Relaxed structures: Pm-3m HfIr3(111) on Pna21 BeSiN2(100)

2 cells of HfIr3(111) on 2 of BeSiN2(100), with [10-1] along [010]; the film is strained by +3.4% and −2.8% in the plane and +0.1% along its normal. The learned potential PET-MAD placed the film on the substrate, for up to three pairs of terminations. DFT then relaxed up to 6 Å on each side of the interface, with the rest of the substrate held and the rest of the film rigid, and the same atoms of each slab alone.

The interface (28 Be, 12 Hf, 36 Ir, 56 N and 28 Si atoms), relaxed in r2SCAN+rVV10:
160
Lattice="0 5.7387 0 -9.3444 0 0 0 0 43.2" pbc="T T F"
N -8.743 2.176 7.114
N -4.071 2.176 7.114
N -8.716 5.062 7.088
N -4.043 5.062 7.088
Si -7.122 2.17 7.322
Si -2.449 2.17 7.322
Be -7.171 5.041 7.31
Be -2.498 5.041 7.31
Be -9.326 0.682 7.731
Be -4.654 0.682 7.731
N -6.382 3.613 7.75
N -1.71 3.613 7.75
Si -9.295 3.678 7.789
Si -4.623 3.678 7.789
N -6.419 0.734 7.882
N -1.747 0.734 7.882
N -8.786 3.598 9.518
N -4.114 3.598 9.518
N -8.738 0.715 9.599
Si -7.014 0.709 9.568
N -4.066 0.715 9.599
Si -2.342 0.709 9.568
Be -7.041 3.599 9.628
Be -2.369 3.599 9.628
Be -9.33 2.16 10.345
Be -4.658 2.16 10.345
N -6.407 5.03 10.338
N -1.735 5.03 10.338
N -6.438 2.142 10.361
N -1.766 2.142 10.361
Si -9.322 5.018 10.363
Si -4.65 5.018 10.363
N -8.754 2.169 12.037
Si -7.006 2.152 12.009
N -4.082 2.169 12.037
Si -2.333 2.152 12.009
N -8.78 5.003 12.009
Be -7.007 5.02 12.021
N -4.108 5.003 12.009
Be -2.335 5.02 12.021
Be -9.343 0.719 12.841
Be -4.671 0.719 12.841
N -6.418 3.57 12.825
N -1.746 3.57 12.825
N -6.444 0.735 12.853
N -1.772 0.735 12.853
Si -9.342 3.587 12.853
Si -4.669 3.587 12.853
N -8.754 0.701 14.522
Si -7.006 0.718 14.494
N -4.082 0.701 14.522
Si -2.333 0.718 14.494
N -8.78 3.605 14.493
Be -7.007 3.588 14.505
N -4.108 3.605 14.493
Be -2.335 3.588 14.505
N -6.444 2.134 15.338
N -1.772 2.134 15.338
Be -9.343 2.151 15.326
Be -4.671 2.151 15.326
Si -9.342 5.021 15.337
N -6.418 5.038 15.309
Si -4.669 5.021 15.337
N -1.746 5.038 15.309
N -8.754 2.169 17.006
Si -7.006 2.152 16.979
N -4.082 2.169 17.006
Si -2.333 2.152 16.979
N -8.78 5.003 16.978
Be -7.007 5.02 16.99
N -4.108 5.003 16.978
Be -2.335 5.02 16.99
Be -9.343 0.719 17.811
N -6.444 0.735 17.823
Be -4.671 0.719 17.811
N -1.772 0.735 17.823
Si -9.342 3.587 17.822
N -6.418 3.57 17.794
Si -4.669 3.587 17.822
N -1.746 3.57 17.794
N -8.753 0.715 19.492
Si -7 0.724 19.464
N -4.082 0.706 19.508
Si -2.33 0.722 19.466
N -8.778 3.6 19.464
Be -7.003 3.589 19.47
N -4.102 3.595 19.467
Be -2.33 3.585 19.476
N -6.446 2.149 20.3
N -1.774 2.138 20.308
Be -4.689 2.162 20.283
Be -0.016 2.163 20.284
N -6.409 5.033 20.254
Si -4.668 5.009 20.303
N -1.741 5.035 20.259
Si 0.001 5.023 20.284
N -8.736 5.04 21.906
Be -6.989 5.047 21.941
N -4.069 5.008 21.942
Si -6.98 2.136 21.968
Si -2.306 2.136 21.977
Be -2.319 5.041 21.965
N -8.724 2.195 22.051
N -4.055 2.196 22.059
Be -4.713 0.712 22.609
Be -0.059 0.715 22.64
N -6.393 0.715 22.703
N -1.711 0.712 22.719
N -6.39 3.598 22.687
N -1.702 3.587 22.696
Si -9.296 3.677 22.847
Si -4.659 3.646 22.915
Hf -6.499 0.644 24.789
Ir -1.792 0.671 24.808
Ir -8.813 2.092 24.941
Ir -4.144 2.051 24.895
Ir -6.476 3.53 24.863
Hf -1.846 3.557 24.876
Ir -8.827 4.911 24.934
Ir -4.136 5.03 24.899
Ir -8.087 0.668 27.148
Ir -5.776 2.096 27.11
Ir -1.096 2.099 27.119
Ir -3.431 3.534 27.141
Ir -5.777 4.964 27.116
Ir -1.104 4.975 27.133
Hf -3.426 0.679 27.185
Hf -8.101 3.531 27.16
Ir -5.008 0.668 29.407
Hf -0.347 0.666 29.403
Ir -7.35 2.095 29.402
Ir -2.68 2.11 29.392
Hf -5.027 3.535 29.394
Ir -0.336 3.532 29.402
Ir -7.352 4.981 29.393
Ir -2.68 4.959 29.392
Hf -6.608 0.666 31.669
Ir -1.936 0.666 31.669
Ir -8.944 2.101 31.669
Ir -4.272 2.101 31.669
Ir -6.608 3.536 31.669
Hf -1.936 3.536 31.669
Ir -8.944 4.97 31.669
Ir -4.272 4.97 31.669
Ir -8.202 0.665 33.938
Hf -3.535 0.666 33.943
Ir -5.864 2.106 33.935
Ir -1.192 2.093 33.936
Hf -8.207 3.535 33.943
Ir -3.529 3.534 33.938
Ir -5.864 4.963 33.936
Ir -1.192 4.975 33.935
Hf -0.476 0.664 36.127
Ir -7.487 2.094 36.147
Ir -2.817 2.095 36.146
Hf -5.148 3.534 36.127
Ir -7.489 4.964 36.146
Ir -2.815 4.963 36.147
Ir -5.13 0.661 36.151
Ir -0.457 3.531 36.151

The strained slab of Pm-3m HfIr3(111) alone (12 Hf and 36 Ir atoms), relaxed in r2SCAN+rVV10:
48
Lattice="0 5.7387 0 -9.3444 0 0 0 0 25.6" pbc="T T F"
Hf -6.493 0.682 7.153
Ir -1.804 0.682 7.227
Ir -8.813 2.144 7.2
Ir -4.141 2.088 7.2
Ir -6.477 3.551 7.227
Hf -1.821 3.552 7.153
Ir -8.813 4.957 7.2
Ir -4.141 5.014 7.2
Ir -8.082 0.681 9.381
Hf -3.41 0.681 9.419
Ir -5.76 2.085 9.39
Ir -1.088 2.147 9.391
Hf -8.082 3.551 9.419
Ir -3.41 3.551 9.381
Ir -5.76 5.016 9.39
Ir -1.088 4.955 9.39
Ir -5.013 0.682 11.662
Hf -0.345 0.682 11.664
Ir -7.348 2.108 11.666
Ir -2.676 2.125 11.666
Hf -5.018 3.551 11.664
Ir -0.341 3.551 11.662
Ir -7.348 4.994 11.666
Ir -2.676 4.977 11.666
Hf -6.607 0.682 13.935
Ir -1.935 0.682 13.935
Ir -8.943 2.117 13.935
Ir -4.271 2.117 13.935
Ir -6.607 3.551 13.935
Hf -1.935 3.551 13.935
Ir -8.943 4.986 13.935
Ir -4.271 4.986 13.935
Ir -8.201 0.68 16.204
Hf -3.534 0.681 16.209
Ir -5.863 2.121 16.201
Ir -1.191 2.109 16.202
Ir -3.529 3.55 16.204
Hf -8.206 3.551 16.209
Ir -5.863 4.978 16.202
Ir -1.191 4.99 16.201
Ir -5.129 0.677 18.417
Hf -0.475 0.68 18.393
Ir -7.486 2.11 18.413
Ir -2.816 2.11 18.412
Hf -5.147 3.549 18.393
Ir -0.456 3.546 18.417
Ir -7.488 4.98 18.412
Ir -2.814 4.979 18.413
